Relaxed structures from a DFT study of As on C's site next to B on C's site in C (Fd-3m)

They can include metastable forms and reference structures, such as a clean host or a free molecule. Learned potentials proposed many of the starting structures, and made any amorphous part.

A periodic cell (AsBC254), relaxed in HSE06:
256
Lattice="-7.0907 7.0907 7.0907 7.0907 -7.0907 7.0907 7.0907 7.0907 -7.0907" pbc="T T T"
C 6.202 6.202 -6.199
C 7.087 5.32 -5.316
C 5.317 7.09 -5.315
C 6.202 4.431 -4.431
C 4.432 6.204 -4.43
C 3.548 3.545 -3.545
C 7.087 3.546 -3.545
C 5.318 5.318 -3.545
C 3.549 7.094 -3.545
C 2.665 2.661 -2.657
C 9.729 2.668 -2.651
C 4.433 4.43 -2.66
C 7.97 4.435 -2.659
C 2.666 6.211 -2.66
C 6.202 6.205 -2.66
C 4.432 7.978 -2.66
C 3.548 1.773 -1.772
C 7.087 1.773 -1.772
C 5.318 3.542 -1.776
C 8.851 3.545 -1.764
C 1.786 3.551 -1.766
C 3.549 5.318 -1.776
C 7.088 5.317 -1.775
C 1.774 7.093 -1.775
C 5.318 7.09 -1.776
C 3.544 8.864 -1.775
C 10.594 1.762 -1.731
C 2.664 0.888 -0.883
C 6.202 0.888 -0.887
C 9.722 0.883 -0.858
C 0.917 2.661 -0.855
C 4.433 2.658 -0.886
C 7.969 2.658 -0.88
C 2.666 4.434 -0.883
C 6.203 4.424 -0.893
C 0.889 6.21 -0.883
C 4.432 6.198 -0.894
C 2.655 7.977 -0.893
C 0.001 -0.002 0.006
C 3.546 0.004 -0.002
C 7.088 0.002 0.002
C 10.63 -0.007 0.014
C 1.788 1.775 0.016
C 5.317 1.773 0
C 8.848 1.771 0.015
C 3.549 3.544 0.002
C 7.087 3.541 0.001
C 0.006 3.551 0.014
C 1.774 5.319 0.002
C 5.319 5.303 -0.014
C -0.003 7.093 0.002
C 3.545 7.082 -0.012
C 1.751 8.866 -0.021
C 2.656 -0.88 0.884
C 6.203 -0.88 0.883
C 9.747 -0.889 0.894
C 0.889 0.888 0.892
C 4.432 0.888 0.887
C 7.97 0.887 0.894
C 11.52 0.884 0.893
C -0.885 2.661 0.893
C 2.667 2.658 0.895
C 6.202 2.657 0.888
C 9.748 2.657 0.891
C 0.889 4.434 0.894
C 4.433 4.427 0.885
C 7.98 4.425 0.884
C -0.888 6.211 0.894
C 2.658 6.203 0.886
C 6.207 6.176 0.859
C 0.879 7.977 0.883
C 4.422 7.969 0.866
C 2.624 9.744 0.852
C 0.88 11.525 0.884
C 5.328 7.049 1.731
C 3.481 8.843 1.709
C 3.54 -1.761 1.768
C 7.099 -1.761 1.773
C 10.637 -1.775 1.777
C 1.77 0.004 1.774
C 5.317 0.003 1.772
C 8.863 0.003 1.777
C 0 1.773 1.776
C 3.549 1.773 1.777
C 7.087 1.772 1.777
C 10.636 1.773 1.776
C -1.773 3.545 1.776
C 1.774 3.544 1.777
C 5.318 3.542 1.773
C 8.865 3.542 1.774
C -0.004 5.318 1.777
C 3.543 5.313 1.771
C 7.097 5.304 1.767
C -1.773 7.094 1.777
C 1.76 7.082 1.773
C -0.003 8.864 1.772
C -1.774 10.632 1.777
C 1.76 10.641 1.768
C 9.754 -2.657 2.661
C 2.624 -2.625 2.665
C 6.211 -2.639 2.65
C 0.874 -0.875 2.661
C 4.429 -0.881 2.657
C 7.982 -0.878 2.66
C -0.889 0.889 2.661
C 2.659 0.888 2.66
C 6.202 0.887 2.66
C 9.751 0.888 2.661
C -2.658 2.658 2.661
C 0.886 2.658 2.661
C 4.433 2.657 2.661
C 7.977 2.657 2.66
C -0.888 4.43 2.661
C 2.657 4.427 2.661
C 6.206 4.425 2.657
C -2.658 6.204 2.66
C 0.878 6.198 2.66
C 4.431 6.191 2.659
C -0.888 7.978 2.66
C 2.638 7.969 2.65
C -2.658 9.748 2.661
C 0.881 9.752 2.657
C 1.751 -1.752 3.543
C 5.317 -1.765 3.545
C 8.878 -1.758 3.547
C -0.006 0.006 3.545
C 3.544 0.003 3.545
C 7.091 0.003 3.546
C -1.774 1.773 3.546
C 1.772 1.773 3.545
C 5.317 1.772 3.545
C 8.863 1.773 3.546
C -3.542 3.541 3.545
C -0.004 3.542 3.546
C 3.545 3.542 3.546
C 7.091 3.542 3.545
C -1.773 5.318 3.546
C 1.758 5.303 3.547
C 5.318 5.308 3.546
C -3.543 7.09 3.545
C -0.004 7.09 3.546
C -1.773 8.864 3.545
C 1.765 8.864 3.545
C 3.481 -3.481 3.566
C 7.132 -3.504 3.556
C 3.503 7.049 3.556
C 4.422 -2.639 4.439
C 8.005 -2.632 4.435
C 2.655 -0.88 4.431
C 6.205 -0.881 4.433
C 0.885 0.888 4.43
C 4.432 0.887 4.43
C 7.976 0.888 4.43
C -0.888 2.658 4.431
C 2.66 2.657 4.43
C 6.201 2.657 4.429
C 9.75 2.658 4.43
C -2.659 4.431 4.43
C 0.879 4.424 4.431
C 4.43 4.425 4.434
C 7.979 4.426 4.43
C -4.427 6.202 4.43
C -0.888 6.205 4.43
C 2.631 6.176 4.435
C 6.205 6.189 4.433
C -2.658 7.98 4.429
C 0.88 7.976 4.433
C -0.888 9.749 4.43
C 6.336 -4.314 4.564
C 4.313 7.845 4.564
C 3.545 -1.761 5.327
C 7.096 -1.76 5.324
C 1.774 0.002 5.316
C 5.318 0.003 5.319
C 0 1.773 5.315
C 3.549 1.772 5.315
C 7.085 1.773 5.313
C -1.773 3.546 5.315
C 1.773 3.541 5.315
C 5.317 3.542 5.319
C 8.861 3.544 5.315
C -3.544 5.32 5.315
C -0.003 5.317 5.316
C 3.539 5.304 5.325
C 7.092 5.312 5.32
C -5.312 7.089 5.32
C -1.774 7.096 5.313
C 1.76 7.085 5.324
C 7.136 -5.307 5.364
C 5.328 -3.504 5.36
C 5.307 7.045 5.364
C 6.205 -6.206 6.22
C 4.431 -4.432 6.218
C 2.658 -2.658 6.206
C 6.207 -2.632 6.233
C 0.889 -0.889 6.198
C 4.432 -0.878 6.21
C -0.886 0.885 6.199
C 2.666 0.887 6.198
C 6.202 0.888 6.204
C -2.662 2.661 6.199
C 0.892 2.658 6.197
C 4.432 2.657 6.205
C 7.965 2.657 6.193
C -4.434 4.434 6.198
C -0.887 4.435 6.198
C 2.656 4.425 6.208
C 6.202 4.426 6.207
C -6.205 6.204 6.205
C -2.658 6.216 6.193
C 0.88 6.202 6.207
C 4.429 6.173 6.236
C 5.318 -5.318 7.101
C 3.543 -3.544 7.096
C 1.774 -1.774 7.09
C 5.319 -1.758 7.106
C 0.005 -0.005 7.078
C 3.549 0.003 7.091
C -1.774 1.773 7.083
C 1.787 1.771 7.076
C 5.318 1.773 7.091
C 0.008 3.545 7.079
C 3.546 3.542 7.093
C 7.087 3.544 7.089
C -3.551 3.55 7.079
C -5.32 5.319 7.09
C -1.776 5.339 7.07
C 1.772 5.316 7.093
C 5.316 5.302 7.107
C 0.914 0.883 7.95
C -2.653 4.466 7.943
C 4.433 -2.657 7.982
C 2.666 -0.889 7.975
C 4.433 0.888 7.979
C -0.879 2.668 7.957
C 2.663 2.657 7.976
C 6.202 2.658 7.977
C 0.887 4.432 7.977
C 4.432 4.423 7.986
C 0.041 1.762 8.822
C -1.753 3.609 8.799
C 3.549 -1.775 8.865
C 1.786 -0.007 8.858
C 3.548 1.773 8.864
C 1.778 3.547 8.862
C -0.755 0.754 9.632
B -2.813 2.813 9.596
C 0.917 -0.918 9.748
C 2.665 0.884 9.748
C 2.667 -2.668 9.75
C 0.899 2.659 9.75
C 1.788 -1.789 10.634
C 0.045 -0.046 10.625
As -1.789 1.789 10.62
C 1.782 1.772 10.637
C 0.901 0.885 11.524

A periodic cell (AsBC254), relaxed in DD-r2SCAN (17.3% exact exchange):
256
Lattice="-7.0916 7.0916 7.0916 7.0916 -7.0916 7.0916 7.0916 7.0916 -7.0916" pbc="T T T"
C 6.201 6.203 -6.2
C 7.086 5.322 -5.318
C 5.316 7.092 -5.316
C 6.202 4.433 -4.432
C 4.431 6.206 -4.431
C 3.547 3.546 -3.546
C 7.087 3.547 -3.546
C 5.317 5.319 -3.546
C 3.548 7.096 -3.545
C 2.664 2.662 -2.657
C 9.729 2.669 -2.652
C 4.432 4.432 -2.661
C 7.97 4.436 -2.66
C 2.665 6.212 -2.661
C 6.202 6.207 -2.661
C 4.431 7.98 -2.661
C 3.547 1.774 -1.773
C 7.086 1.773 -1.772
C 5.318 3.543 -1.777
C 8.851 3.546 -1.765
C 1.785 3.552 -1.767
C 3.548 5.319 -1.776
C 7.088 5.318 -1.776
C 5.317 7.091 -1.777
C 3.543 8.865 -1.776
C 10.594 1.763 -1.732
C 2.663 0.889 -0.884
C 6.202 0.889 -0.888
C 9.722 0.884 -0.859
C 0.916 2.662 -0.856
C 4.432 2.659 -0.887
C 7.968 2.659 -0.881
C 2.665 4.435 -0.884
C 6.202 4.425 -0.893
C 0.887 6.212 -0.884
C 4.431 6.2 -0.895
C 2.654 7.979 -0.893
C 0 -0.001 0.006
C 3.545 0.004 -0.003
C 7.087 0.003 0.001
C 10.63 -0.006 0.014
C 1.787 1.776 0.016
C 5.317 1.774 0
C 8.848 1.772 0.014
C 3.548 3.545 0.002
C 7.087 3.543 0
C 0.005 3.552 0.014
C 1.773 5.32 0.001
C 5.319 5.305 -0.015
C 3.544 7.084 -0.012
C 1.75 8.868 -0.021
C 2.655 -0.88 0.884
C 6.203 -0.879 0.883
C 9.747 -0.889 0.893
C 0.887 0.889 0.891
C 4.431 0.889 0.886
C 7.97 0.888 0.894
C 11.52 0.885 0.893
C -0.886 2.662 0.893
C 2.666 2.659 0.895
C 6.202 2.658 0.887
C 9.747 2.658 0.891
C 0.888 4.435 0.893
C 4.432 4.428 0.884
C 7.979 4.426 0.884
C -0.889 6.212 0.894
C 2.657 6.204 0.885
C 6.206 6.178 0.859
C 0.878 7.979 0.883
C 4.421 7.971 0.866
C 2.624 9.745 0.852
C 0.878 11.527 0.884
C 5.328 7.051 1.731
C 3.481 8.846 1.71
C 3.539 -1.76 1.767
C 7.098 -1.761 1.773
C 10.637 -1.774 1.776
C 1.769 0.004 1.774
C 5.317 0.004 1.772
C 8.863 0.004 1.777
C -0.001 1.774 1.776
C 3.548 1.774 1.776
C 7.086 1.773 1.776
C 10.636 1.773 1.776
C -1.775 3.546 1.776
C 1.773 3.545 1.776
C 5.317 3.543 1.773
C 8.865 3.543 1.774
C -0.005 5.319 1.776
C 3.543 5.314 1.771
C 7.096 5.305 1.767
C -1.774 7.096 1.776
C 1.759 7.084 1.773
C -0.005 8.865 1.772
C -1.775 10.634 1.776
C 1.759 10.643 1.767
C 6.211 -2.638 2.65
C 2.637 7.971 2.65
C 9.754 -2.657 2.661
C 2.624 -2.625 2.665
C 0.873 -0.874 2.661
C 4.428 -0.88 2.657
C 7.982 -0.878 2.66
C -0.891 0.89 2.661
C 2.658 0.889 2.66
C 6.202 0.888 2.66
C 9.75 0.889 2.661
C -2.66 2.659 2.661
C 0.885 2.659 2.661
C 4.432 2.658 2.66
C 7.976 2.658 2.66
C -0.89 4.432 2.661
C 2.656 4.428 2.661
C 6.206 4.426 2.657
C -2.659 6.206 2.66
C 0.877 6.2 2.66
C 4.431 6.192 2.659
C -0.89 7.98 2.66
C -2.659 9.75 2.66
C 0.879 9.754 2.657
C 1.75 -1.751 3.542
C 5.316 -1.764 3.545
C 8.877 -1.758 3.547
C -0.007 0.006 3.545
C 3.543 0.004 3.545
C 7.091 0.004 3.546
C -1.775 1.774 3.546
C 1.771 1.774 3.545
C 5.316 1.773 3.545
C 8.863 1.774 3.546
C -3.544 3.543 3.545
C -0.005 3.543 3.546
C 3.544 3.543 3.546
C 7.09 3.543 3.545
C -1.775 5.319 3.545
C 1.757 5.305 3.547
C 5.317 5.309 3.546
C -3.544 7.092 3.545
C -0.005 7.091 3.546
C -1.775 8.866 3.545
C 1.763 8.866 3.545
C 3.481 -3.482 3.564
C 7.131 -3.504 3.556
C 3.503 7.051 3.556
C 4.421 -2.638 4.439
C 8.004 -2.632 4.435
C 2.654 -0.879 4.432
C 6.204 -0.88 4.433
C 0.884 0.889 4.43
C 4.431 0.888 4.431
C 7.975 0.889 4.431
C -0.89 2.659 4.431
C 2.659 2.658 4.43
C 6.201 2.658 4.43
C 9.749 2.659 4.43
C -2.66 4.433 4.43
C 0.878 4.425 4.431
C 4.429 4.426 4.434
C 7.979 4.428 4.43
C -4.429 6.203 4.43
C -0.89 6.207 4.43
C 2.631 6.178 4.435
C 6.205 6.19 4.433
C -2.659 7.981 4.429
C 0.879 7.978 4.433
C -0.89 9.751 4.431
C 6.334 -4.316 4.562
C 4.315 7.848 4.562
C 3.544 -1.761 5.327
C 7.095 -1.76 5.324
C 1.773 0.003 5.316
C 5.317 0.004 5.319
C 8.864 0.003 5.316
C -0.001 1.773 5.315
C 3.548 1.773 5.315
C 7.084 1.774 5.313
C -1.775 3.547 5.316
C 1.771 3.543 5.315
C 5.316 3.543 5.319
C 8.86 3.545 5.315
C -3.546 5.322 5.315
C -0.005 5.318 5.316
C 3.538 5.305 5.325
C 7.092 5.313 5.32
C -5.314 7.09 5.32
C -1.776 7.098 5.313
C 1.759 7.087 5.324
C 7.135 -5.307 5.364
C 5.328 -3.504 5.359
C 5.305 7.047 5.364
C 6.205 -6.206 6.22
C 4.431 -4.432 6.218
C 2.657 -2.658 6.206
C 6.206 -2.632 6.233
C 0.887 -0.889 6.199
C 4.431 -0.878 6.211
C -0.887 0.886 6.199
C 2.665 0.888 6.198
C 6.202 0.889 6.204
C -2.663 2.662 6.2
C 0.89 2.659 6.197
C 4.431 2.658 6.205
C 7.965 2.658 6.194
C -4.436 4.435 6.199
C -0.889 4.436 6.198
C 2.655 4.426 6.208
C 6.201 4.428 6.208
C -2.659 6.217 6.194
C 0.879 6.203 6.208
C 4.429 6.175 6.236
C 5.317 -5.318 7.101
C 3.543 -3.544 7.097
C 1.773 -1.774 7.091
C 5.319 -1.758 7.106
C 0.004 -0.005 7.079
C 3.548 0.004 7.092
C 7.088 0.003 7.093
C -1.775 1.774 7.083
C 1.786 1.772 7.077
C 5.317 1.774 7.092
C 0.006 3.546 7.08
C 3.545 3.543 7.094
C 7.086 3.545 7.089
C -3.553 3.552 7.079
C -5.322 5.321 7.09
C -1.778 5.34 7.071
C 1.77 5.318 7.093
C 5.315 5.303 7.107
C -2.655 4.467 7.944
C 4.432 -2.657 7.982
C 2.665 -0.889 7.975
C 0.913 0.884 7.951
C 4.432 0.889 7.979
C -0.881 2.669 7.957
C 2.662 2.658 7.976
C 6.202 2.659 7.978
C 0.886 4.434 7.977
C 4.431 4.424 7.986
C 0.039 1.763 8.823
C -1.756 3.609 8.801
C 3.548 -1.774 8.865
C 1.785 -0.006 8.859
C 3.547 1.773 8.864
C 1.776 3.548 8.863
C -0.758 0.757 9.635
B -2.812 2.811 9.599
C 0.916 -0.917 9.749
C 2.664 0.885 9.749
C 2.666 -2.667 9.751
C 0.898 2.66 9.751
C 1.787 -1.788 10.635
C 0.044 -0.045 10.626
As -1.79 1.789 10.622
C 1.781 1.773 10.637
C 0.9 0.886 11.525
C 0.885 -0.886 13.297

A periodic cell (AsBC254), relaxed in r2SCAN:
256
Lattice="-7.1201 7.1201 7.1201 7.1201 -7.1201 7.1201 7.1201 7.1201 -7.1201" pbc="T T T"
C 6.226 6.228 -6.225
C 7.114 5.343 -5.339
C 5.338 7.12 -5.337
C 6.227 4.451 -4.45
C 4.449 6.231 -4.448
C 3.562 3.561 -3.56
C 7.115 3.561 -3.561
C 5.338 5.34 -3.56
C 3.562 7.124 -3.56
C 2.675 2.672 -2.668
C 9.768 2.68 -2.663
C 4.45 4.449 -2.672
C 8.002 4.454 -2.671
C 2.676 6.237 -2.671
C 6.227 6.232 -2.672
C 4.449 8.012 -2.672
C 3.562 1.781 -1.78
C 7.115 1.781 -1.779
C 1.792 3.566 -1.774
C 5.339 3.557 -1.784
C 8.887 3.56 -1.772
C 3.562 5.34 -1.783
C 7.116 5.339 -1.783
C 5.338 7.12 -1.784
C 3.558 8.901 -1.783
C 10.637 1.769 -1.739
C 2.674 0.893 -0.888
C 6.227 0.892 -0.891
C 9.761 0.888 -0.862
C 0.919 2.672 -0.859
C 4.45 2.67 -0.89
C 8 2.67 -0.885
C 6.227 4.443 -0.897
C 2.675 4.453 -0.887
C 0.891 6.237 -0.888
C 4.449 6.225 -0.898
C 2.665 8.011 -0.897
C 0 -0.001 0.006
C 3.56 0.004 -0.003
C 7.115 0.003 0.001
C 10.673 -0.006 0.014
C 1.794 1.783 0.016
C 5.338 1.781 0
C 8.884 1.779 0.014
C 0.005 3.566 0.014
C 3.562 3.56 0.002
C 7.115 3.557 0
C 1.78 5.341 0.001
C 5.34 5.326 -0.015
C 3.559 7.113 -0.012
C 1.757 8.904 -0.021
C 2.666 -0.883 0.888
C 6.228 -0.883 0.886
C 9.786 -0.892 0.897
C 0.891 0.893 0.895
C 4.449 0.892 0.89
C 8.002 0.892 0.897
C 11.567 0.888 0.897
C -0.89 2.672 0.897
C 2.677 2.67 0.898
C 6.227 2.669 0.891
C 9.787 2.669 0.894
C 4.45 4.446 0.888
C 8.011 4.444 0.887
C 0.891 4.453 0.897
C -0.893 6.237 0.897
C 2.667 6.229 0.889
C 6.231 6.203 0.863
C 0.882 8.011 0.886
C 4.439 8.004 0.869
C 2.634 9.784 0.856
C 0.882 11.573 0.888
C 5.35 7.079 1.738
C 3.496 8.883 1.717
C 3.553 -1.767 1.774
C 7.126 -1.768 1.78
C 10.679 -1.782 1.784
C 1.776 0.004 1.781
C 5.338 0.004 1.779
C 8.899 0.004 1.784
C -0.001 1.781 1.783
C 3.562 1.781 1.783
C 7.115 1.78 1.783
C 10.678 1.781 1.783
C -1.782 3.561 1.783
C 1.78 3.56 1.784
C 5.338 3.557 1.78
C 8.901 3.557 1.781
C -0.005 5.34 1.784
C 3.557 5.335 1.778
C 7.125 5.326 1.774
C -1.781 7.124 1.783
C 1.767 7.113 1.78
C -0.005 8.901 1.779
C -1.782 10.677 1.783
C 1.766 10.686 1.774
C 9.793 -2.668 2.672
C 2.634 -2.635 2.676
C 6.235 -2.649 2.66
C 0.877 -0.878 2.672
C 4.446 -0.884 2.668
C 8.014 -0.881 2.67
C -0.894 0.893 2.672
C 2.668 0.892 2.671
C 6.227 0.892 2.671
C 9.79 0.892 2.671
C -2.671 2.669 2.671
C 0.888 2.67 2.672
C 4.449 2.669 2.671
C 8.008 2.669 2.67
C -0.893 4.449 2.671
C 2.666 4.446 2.672
C 6.23 4.444 2.668
C -2.67 6.231 2.67
C 0.88 6.225 2.67
C 4.448 6.217 2.67
C -0.893 8.012 2.671
C 2.647 8.004 2.66
C -2.67 9.789 2.671
C 0.883 9.793 2.668
C 3.496 -3.497 3.578
C 7.16 -3.518 3.571
C 1.757 -1.759 3.556
C 5.338 -1.771 3.559
C 8.913 -1.765 3.562
C -0.007 0.006 3.559
C 3.558 0.004 3.559
C 7.119 0.004 3.56
C -1.782 1.781 3.56
C 1.778 1.781 3.56
C 5.338 1.781 3.559
C 8.898 1.781 3.56
C -3.558 3.557 3.559
C -0.005 3.557 3.56
C 3.558 3.557 3.56
C 7.119 3.557 3.559
C -1.782 5.34 3.56
C 1.764 5.326 3.562
C 5.339 5.331 3.56
C -3.558 7.12 3.559
C -0.005 7.12 3.56
C 3.517 7.079 3.571
C -1.782 8.901 3.559
C 1.77 8.901 3.559
C 2.665 -0.883 4.449
C 0.887 0.892 4.448
C 4.449 0.892 4.448
C 8.007 0.892 4.448
C -0.893 2.67 4.448
C 2.669 2.669 4.448
C 6.226 2.669 4.447
C 9.788 2.67 4.448
C 0.882 4.443 4.449
C 8.011 4.445 4.448
C -2.671 4.45 4.448
C -4.446 6.228 4.448
C -0.893 6.232 4.448
C -2.67 8.013 4.447
C -0.893 9.79 4.448
C 4.439 -2.649 4.457
C 8.036 -2.642 4.452
C 6.229 -0.884 4.451
C 4.446 4.444 4.452
C 2.641 6.203 4.452
C 6.23 6.215 4.451
C 0.882 8.01 4.451
C 6.359 -4.333 4.581
C 4.332 7.88 4.581
C 3.559 -1.768 5.348
C 7.124 -1.767 5.345
C 1.78 0.003 5.337
C 5.338 0.004 5.341
C 8.9 0.004 5.338
C -0.001 1.781 5.336
C 3.562 1.78 5.336
C 7.113 1.782 5.334
C -1.782 3.561 5.337
C 1.779 3.557 5.337
C 5.338 3.557 5.34
C 8.896 3.559 5.336
C -3.561 5.343 5.336
C -0.005 5.339 5.338
C 3.553 5.326 5.346
C 7.12 5.334 5.342
C -5.336 7.119 5.342
C -1.783 7.126 5.334
C 1.765 7.115 5.345
C 7.164 -5.327 5.385
C 5.35 -3.518 5.381
C 5.326 7.075 5.385
C 6.23 -6.231 6.246
C 4.448 -4.45 6.244
C 2.667 -2.669 6.231
C 0.891 -0.892 6.224
C 4.449 -0.881 6.235
C -0.891 0.89 6.224
C 2.676 0.892 6.223
C 6.227 0.892 6.229
C -2.674 2.673 6.224
C 0.894 2.67 6.222
C 4.449 2.669 6.23
C 7.997 2.669 6.218
C 2.666 4.444 6.233
C 6.226 4.445 6.233
C -4.454 4.453 6.224
C -0.892 4.454 6.223
C -2.67 6.242 6.218
C 0.882 6.228 6.232
C 6.231 -2.642 6.258
C 4.447 6.199 6.261
C 5.339 -5.34 7.13
C 3.557 -3.558 7.125
C 1.78 -1.781 7.119
C 5.34 -1.765 7.134
C 0.004 -0.005 7.107
C 3.562 0.004 7.12
C 7.116 0.004 7.121
C -1.783 1.781 7.112
C 1.793 1.779 7.105
C 5.338 1.781 7.12
C -3.567 3.566 7.107
C 0.006 3.56 7.108
C 3.559 3.557 7.122
C 7.114 3.559 7.117
C -5.343 5.342 7.119
C 1.777 5.339 7.122
C 5.336 5.325 7.136
C -1.785 5.361 7.099
C 4.45 -2.668 8.014
C 2.675 -0.892 8.007
C 0.916 0.888 7.983
C 4.45 0.892 8.011
C -0.885 2.68 7.989
C 2.673 2.669 8.008
C 6.227 2.67 8.01
C 4.449 4.442 8.018
C -2.665 4.485 7.976
C 0.89 4.451 8.009
C -1.764 3.623 8.837
C 3.562 -1.782 8.901
C 1.792 -0.006 8.894
C 0.04 1.769 8.858
C 3.562 1.781 8.9
C 1.784 3.562 8.898
B -2.824 2.823 9.638
C -0.761 0.76 9.674
C 2.677 -2.678 9.79
C 0.919 -0.921 9.788
C 2.675 0.888 9.788
C 0.902 2.67 9.79
C 1.794 -1.795 10.677
C 0.044 -0.045 10.668
As -1.798 1.796 10.664
C 1.788 1.78 10.68
C 0.904 0.889 11.571
C 0.889 -0.89 13.35
